Relaxed structures from a DFT study of interstitial H in amorphous InGaZnO4 of low density (4.75 g/cm³)

They can include metastable forms and reference structures, such as a clean host or a free molecule. Learned potentials proposed many of the starting structures, and made any amorphous part.

A periodic cell (24 Ga, 1 H, 24 In, 96 O and 24 Zn atoms, charge -1), relaxed in r2SCAN:
169
Lattice="13.7357 0 0 0 13.7357 0 0 0 13.7357" pbc="T T T"
O 13.155 3.253 0.04
Ga 9.772 1.907 0.061
Ga 9.325 5.111 0.112
O 7.941 1.289 0.22
O 9.199 9.682 0.185
Ga 13.172 11.71 0.183
O 6.598 7.524 0.305
O 9.147 12.501 0.285
Zn 2.679 9.432 0.448
Ga 6.321 5.733 0.521
O 10.23 3.595 0.738
Zn 5.141 8.501 0.845
O 6.41 11.974 0.823
O 12.025 12.943 0.899
In 1.415 3.51 1.042
Zn 8.3 8.162 1.002
O 1.905 5.566 1.056
O 1.042 11.59 1.054
In 4.371 1.945 1.203
O 9.166 6.463 1.343
O 0.965 8.857 1.341
Ga 12.037 3.934 1.41
O 4.038 13.578 1.49
O 0.686 0.943 1.611
O 11.77 5.752 1.649
In 0.152 6.496 1.649
In 8.317 11.064 1.571
Zn 2.083 13.215 1.6
O 9.951 1.091 1.926
O 4.103 9.636 1.886
Zn 7.931 0.895 2.191
O 6.453 5.425 2.333
Ga 10.79 13.261 2.272
O 0.078 4.282 2.406
O 7.738 9.329 2.531
O 2.694 2.711 2.613
Zn 5.464 12.418 2.642
O 8.151 2.783 2.721
Ga 10.336 6.176 2.748
H 2.189 1.932 2.886
O 5.305 2.648 2.906
O 11.668 2.929 2.937
In 0.928 10.502 2.893
O 9.809 11.822 2.872
Ga 6.712 3.78 3.1
O 6.908 13.521 3.289
Zn 0.099 0.149 3.418
Ga 9.87 2.852 3.357
O 13.655 7.108 3.54
O 12.695 10.24 3.499
O 1.603 12.63 3.538
Ga 4.007 9.647 3.727
O 11.994 13.207 3.715
O 10.492 7.682 3.76
Zn 12.303 8.424 3.831
O 9.761 4.782 3.862
In 5.861 6.521 4.041
Zn 8.659 8.648 4.036
O 4.533 11.422 4.003
In 13.261 3.426 4.177
Zn 3.853 3.389 4.258
O 4.181 5.284 4.279
O 2.216 9.782 4.321
In 11.094 11.197 4.376
O 4.588 8.09 4.534
O 7.779 6.99 4.643
O 10.005 1.77 4.837
Zn 6.342 0.556 4.909
O 13.489 1.503 4.887
O 6.867 4.444 4.873
Zn 11.593 0.75 5.125
In 3.089 12.543 5.139
Ga 8.638 5.403 5.241
Ga 0.049 6.644 5.32
Zn 3.372 6.564 5.397
O 9.728 9.735 5.35
O 4.559 0.3 5.466
O 13.557 4.822 5.591
O 1.673 7.296 5.849
O 12.567 7.936 5.838
Ga 3.463 1.729 6.07
O 7.299 1.593 6.215
In 10.583 7.982 6.208
Zn 1.859 9.525 6.242
O 11.011 11.962 6.237
Ga 6.896 3.366 6.401
O 2.144 0.415 6.495
O 8.675 3.927 6.64
O 9.599 6.282 6.586
Zn 0.296 0.936 6.723
O 2.528 11.325 6.718
In 9.398 1.91 6.807
O 11.288 0.834 7.095
Zn 9.956 10.682 7.22
O 3.626 6.056 7.347
Zn 13.213 4.13 7.406
O 13.488 12.902 7.491
O 11.317 3.627 7.596
Ga 11.688 12.852 7.737
O 3.587 2.452 7.81
O 6.139 3.986 7.912
In 1.851 6.918 7.965
O 1.443 8.958 8.005
O 10.124 8.973 8.041
O 0.067 2.349 8.133
In 9.846 4.965 8.169
O 0.041 5.812 8.154
In 1.63 12.367 8.233
In 4.119 4.409 8.435
O 10.353 11.923 8.72
O 9.489 1.731 8.925
In 11.698 2.03 8.953
In 2.007 2.14 9.111
O 2.264 4.213 9.515
O 10.979 6.234 9.45
Ga 6.827 3.828 9.648
O 1.544 0.19 9.694
O 8.524 4.509 9.748
Ga 12.826 6.21 9.651
In 10.867 8.339 9.778
O 11.864 0.029 9.87
O 12.916 8.058 9.984
In 1.024 9.087 10.05
O 1.502 11.153 9.955
O 1.974 7.158 10.077
O 5.242 4.481 10.337
O 6.834 2.073 10.376
Ga 10.368 12.68 10.359
Ga 8.625 1.547 10.51
O 11.608 3.245 10.603
Zn 13.608 0.05 10.688
Ga 1.651 5.482 10.711
O 3.514 1.981 10.918
Zn 9.979 4.16 11.082
O 13.579 5.258 11.064
O 8.882 13.538 11.12
Zn 5.297 1.166 11.239
O 0.487 1.693 11.844
Zn 13.038 3.502 11.794
O 10.695 8.464 11.797
O 10.777 11.525 11.759
In 1.807 11.625 11.947
O 9.028 2.62 12.008
In 4.22 3.793 12.027
O 5.776 13.212 11.986
O 0.921 9.645 12.135
Ga 2.299 1.321 12.167
O 2.589 5.077 12.194
O 10.291 5.54 12.378
O 13.667 12.749 12.444
Zn 11.558 6.857 12.616
O 2.732 13.387 12.705
Ga 10.579 9.984 12.805
O 11.198 1.093 12.945
Zn 7.241 2.852 12.943
In 7.572 13.181 12.95
O 3.421 10.769 12.972
O 5.403 2.301 13.051
Zn 10.713 12.977 13.052
O 7.583 4.674 13.445
O 13.166 7.195 13.482
O 3.6 7.846 13.538
Ga 13.701 8.917 13.493
In 4.551 12.37 13.477
O 2.77 2.503 13.571
Ga 3.169 6.138 13.613
In 13.158 1.006 13.67
O 4.705 5.063 13.724
O 12.264 10.121 13.719

A periodic cell (24 Ga, 1 H, 24 In, 96 O and 24 Zn atoms, charge -1), relaxed in HSE06:
169
Lattice="13.7357 0 0 0 13.7357 0 0 0 13.7357" pbc="T T T"
Ga 9.778 1.898 0.084
O 13.166 3.251 0.052
Ga 9.321 5.1 0.116
O 7.948 1.279 0.233
O 9.212 9.684 0.156
Ga 13.195 11.71 0.192
O 6.603 7.518 0.284
O 9.147 12.489 0.267
Ga 6.318 5.734 0.519
Zn 2.677 9.433 0.467
O 10.239 3.594 0.732
Zn 5.133 8.501 0.788
O 6.416 11.977 0.822
O 12.033 12.93 0.899
In 1.426 3.557 1.013
O 1.878 5.6 1.011
Zn 8.304 8.162 0.975
O 1.036 11.574 1.103
In 4.348 1.944 1.18
O 9.182 6.464 1.33
O 0.95 8.859 1.337
Ga 12.04 3.933 1.414
In 8.338 11.052 1.545
O 4.032 13.583 1.464
O 0.679 0.902 1.633
In 0.136 6.512 1.647
O 11.777 5.744 1.674
Zn 2.088 13.188 1.661
O 9.956 1.075 1.93
O 4.103 9.589 1.895
Zn 7.945 0.904 2.223
O 6.442 5.44 2.335
Ga 10.8 13.25 2.268
O 0.093 4.274 2.401
O 7.764 9.335 2.509
O 2.676 2.713 2.573
Zn 5.481 12.423 2.644
O 8.161 2.799 2.727
Ga 10.332 6.184 2.746
H 2.139 1.946 2.803
O 5.297 2.681 2.841
In 0.912 10.481 2.92
O 9.819 11.809 2.857
O 11.655 2.963 2.953
Ga 6.709 3.788 3.088
O 6.904 13.536 3.318
Zn 0.097 0.127 3.446
Ga 9.864 2.896 3.394
O 13.654 7.11 3.537
O 12.692 10.232 3.545
O 1.606 12.612 3.581
Ga 4.006 9.638 3.727
O 11.979 13.203 3.724
O 10.473 7.685 3.756
O 9.743 4.81 3.874
Zn 12.287 8.41 3.852
In 5.846 6.516 4.045
Zn 8.639 8.646 4.04
O 4.522 11.417 3.994
Zn 3.85 3.382 4.233
In 13.277 3.42 4.16
O 4.183 5.285 4.291
O 2.216 9.771 4.326
In 11.078 11.196 4.377
O 4.598 8.092 4.546
O 7.747 6.991 4.66
O 13.477 1.51 4.886
O 10.002 1.806 4.859
O 6.868 4.423 4.869
Zn 6.361 0.507 4.977
Zn 11.579 0.769 5.115
In 3.102 12.535 5.161
Ga 8.619 5.418 5.254
Ga 0.043 6.627 5.312
Zn 3.382 6.567 5.42
O 9.72 9.73 5.355
O 4.574 0.262 5.524
O 13.535 4.808 5.575
O 12.537 7.889 5.84
O 1.66 7.263 5.857
Ga 3.472 1.715 6.067
O 7.323 1.59 6.247
In 10.565 7.988 6.218
O 10.999 11.952 6.231
Zn 1.874 9.538 6.257
Ga 6.905 3.359 6.401
O 2.141 0.418 6.492
O 8.673 3.941 6.645
O 9.575 6.299 6.601
Zn 0.295 0.935 6.727
O 2.534 11.339 6.74
In 9.408 1.931 6.828
O 11.286 0.837 7.096
Zn 9.927 10.692 7.225
Zn 13.198 4.13 7.398
O 3.627 6.059 7.372
O 13.482 12.893 7.492
O 11.3 3.63 7.621
Ga 11.683 12.853 7.716
O 3.577 2.464 7.8
O 6.135 3.973 7.907
In 1.848 6.913 7.964
O 1.46 8.946 8.011
O 10.132 8.982 8.044
O 0.06 2.352 8.134
In 9.844 4.981 8.171
O 0.055 5.798 8.163
In 1.62 12.372 8.24
In 4.123 4.405 8.432
O 10.354 11.942 8.713
O 9.494 1.726 8.931
In 11.695 2.029 8.96
In 2.008 2.142 9.089
O 10.996 6.245 9.434
O 2.276 4.201 9.51
Ga 6.831 3.829 9.637
Ga 12.841 6.215 9.649
O 1.534 0.205 9.674
O 8.528 4.507 9.737
In 10.885 8.336 9.76
O 11.867 0.043 9.882
O 12.926 8.065 9.966
In 1.036 9.082 10.047
O 1.52 11.146 9.951
O 1.964 7.149 10.07
O 5.248 4.482 10.326
O 6.838 2.077 10.365
Ga 10.372 12.694 10.35
Ga 8.621 1.544 10.511
O 11.606 3.234 10.608
Zn 13.611 0.05 10.706
Ga 1.657 5.47 10.695
O 3.515 1.994 10.915
Zn 9.973 4.146 11.091
O 13.59 5.249 11.052
O 8.884 13.539 11.117
Zn 5.297 1.163 11.224
O 10.787 11.545 11.749
Zn 13.035 3.497 11.797
O 10.695 8.489 11.765
O 0.488 1.677 11.869
In 1.832 11.613 11.935
O 9.024 2.605 12.014
In 4.231 3.799 12.01
O 5.798 13.218 11.991
O 0.932 9.639 12.128
Ga 2.306 1.319 12.154
O 2.603 5.072 12.175
O 10.276 5.54 12.382
O 13.709 12.735 12.459
Zn 11.513 6.888 12.621
O 2.778 13.38 12.623
Ga 10.589 10.002 12.78
O 11.217 1.097 12.981
O 5.391 2.313 13.044
Zn 7.243 2.839 12.962
O 3.422 10.785 12.998
In 7.581 13.185 12.953
Zn 10.725 12.982 13.058
O 7.579 4.66 13.471
O 13.123 7.215 13.5
O 3.587 7.857 13.5
Ga 13.7 8.92 13.483
In 4.561 12.383 13.463
O 2.752 2.498 13.566
Ga 3.167 6.15 13.581
In 13.176 1.005 13.692
O 4.702 5.084 13.702
O 12.275 10.134 13.694

A periodic cell (24 Ga, 24 In, 96 O and 24 Zn atoms), relaxed in r2SCAN:
168
Lattice="13.7357 0 0 0 13.7357 0 0 0 13.7357" pbc="T T T"
Ga 9.747 1.876 0.037
O 13.123 3.198 0.031
O 4.703 4.998 0.054
Ga 9.329 5.083 0.125
O 7.92 1.265 0.202
O 9.21 9.652 0.193
Ga 13.154 11.704 0.164
O 6.612 7.512 0.272
O 9.122 12.473 0.276
Ga 6.314 5.73 0.517
Zn 2.712 9.407 0.469
O 10.216 3.55 0.729
O 6.403 11.947 0.816
Zn 5.177 8.494 0.861
O 11.997 12.932 0.865
Zn 8.315 8.127 0.991
O 1.034 11.64 1.018
In 1.378 3.274 1.146
O 1.908 5.41 1.108
In 4.319 1.914 1.206
Ga 12.013 3.853 1.413
O 9.167 6.429 1.361
O 1 8.904 1.351
O 0.64 0.975 1.525
O 4.027 13.54 1.455
O 11.761 5.677 1.64
In 0.143 6.345 1.636
In 8.316 11.028 1.561
Zn 2.064 13.282 1.581
O 9.93 1.062 1.906
O 4.164 9.665 1.893
Zn 7.921 0.899 2.161
Ga 10.779 13.239 2.251
O 0.041 4.203 2.427
O 6.454 5.49 2.351
O 2.78 2.66 2.541
O 7.737 9.292 2.531
Zn 5.453 12.42 2.59
O 8.174 2.779 2.729
Ga 10.355 6.149 2.749
O 5.373 2.753 2.818
In 0.924 10.527 2.845
O 9.807 11.798 2.865
O 11.655 2.859 2.956
Ga 6.79 3.842 3.096
O 6.843 13.579 3.259
Zn 0.094 0.228 3.373
Ga 9.871 2.818 3.384
Zn 3.801 3.939 3.379
O 13.687 7.08 3.492
O 12.717 10.236 3.507
O 1.564 12.656 3.504
O 10.532 7.663 3.741
Ga 4.04 9.682 3.721
O 12.003 13.211 3.679
Zn 12.339 8.409 3.788
O 9.779 4.761 3.88
In 5.941 6.626 4.044
Zn 8.732 8.663 4.012
O 4.573 11.456 4.015
In 13.227 3.387 4.21
O 4.23 5.415 4.331
O 2.249 9.894 4.31
In 11.117 11.202 4.367
O 4.633 8.155 4.579
O 7.845 7.025 4.677
Zn 6.359 0.674 4.84
O 13.485 1.471 4.933
O 9.972 1.724 4.859
O 6.887 4.5 4.876
Zn 11.557 0.674 5.136
In 3.002 12.413 5.055
Ga 8.681 5.42 5.256
Ga 0.075 6.627 5.271
O 9.785 9.724 5.34
O 4.497 0.386 5.357
Zn 3.43 6.707 5.457
O 13.604 4.808 5.588
O 1.673 7.345 5.829
O 12.611 7.924 5.798
O 7.222 1.643 6.222
In 10.639 7.978 6.21
Zn 1.827 9.505 6.226
O 10.929 12.041 6.198
Ga 6.891 3.431 6.405
O 2.077 0.223 6.591
Ga 3.546 1.259 6.559
O 9.664 6.271 6.592
O 8.663 3.945 6.665
O 2.564 11.274 6.726
Zn 0.211 0.892 6.779
In 9.397 1.932 6.823
O 11.306 0.846 7.112
Zn 9.939 10.685 7.186
Zn 13.164 4.134 7.395
O 3.583 6.1 7.367
O 13.442 12.831 7.479
O 11.282 3.608 7.594
O 3.431 2.558 7.737
Ga 11.641 12.846 7.745
O 6.065 3.96 7.918
In 1.774 6.943 7.956
O 1.357 8.982 7.998
O 10.168 8.982 8.026
O 0.041 2.353 8.134
In 9.839 4.971 8.196
O 0.003 5.797 8.167
In 1.578 12.281 8.227
In 4.104 4.507 8.508
O 10.312 11.903 8.705
O 9.465 1.714 8.923
In 11.667 2.021 8.978
In 1.897 2.201 9.214
O 2.251 4.246 9.533
O 10.953 6.227 9.479
O 1.524 0.186 9.621
Ga 6.801 3.798 9.654
O 8.488 4.496 9.744
Ga 12.798 6.193 9.672
In 10.849 8.34 9.786
O 11.839 13.734 9.847
O 12.894 8.038 9.993
O 1.448 11.149 9.979
O 1.96 7.177 10.057
In 0.98 9.086 10.06
O 6.796 2.029 10.322
O 5.225 4.459 10.367
Ga 10.34 12.647 10.351
Ga 8.586 1.517 10.503
O 11.591 3.27 10.597
Zn 13.604 13.727 10.635
Ga 1.643 5.527 10.745
O 3.488 1.962 10.864
Zn 9.94 4.148 11.093
O 13.577 5.262 11.085
O 8.856 13.51 11.109
Zn 5.278 1.143 11.242
O 10.759 11.488 11.744
O 0.474 1.682 11.754
Zn 13.014 3.511 11.807
O 10.698 8.432 11.807
O 8.98 2.607 11.989
In 1.786 11.582 11.981
O 5.761 13.18 11.964
Ga 2.279 1.285 12.129
In 4.178 3.757 12.064
O 0.901 9.615 12.145
O 2.634 5.134 12.181
O 10.295 5.516 12.393
O 13.638 12.742 12.411
Zn 11.569 6.834 12.629
O 2.728 13.354 12.655
Ga 10.584 9.955 12.806
O 11.146 1.059 12.884
In 7.549 13.15 12.939
O 5.379 2.257 13.032
Zn 7.207 2.839 12.964
O 3.422 10.722 12.965
Zn 10.677 12.942 13.033
O 2.742 2.484 13.489
O 7.579 4.645 13.483
O 13.172 7.174 13.523
Ga 13.709 8.897 13.533
In 4.539 12.337 13.452
In 13.112 0.973 13.579
Ga 3.156 6.066 13.7
O 3.603 7.774 13.667
O 12.264 10.104 13.726
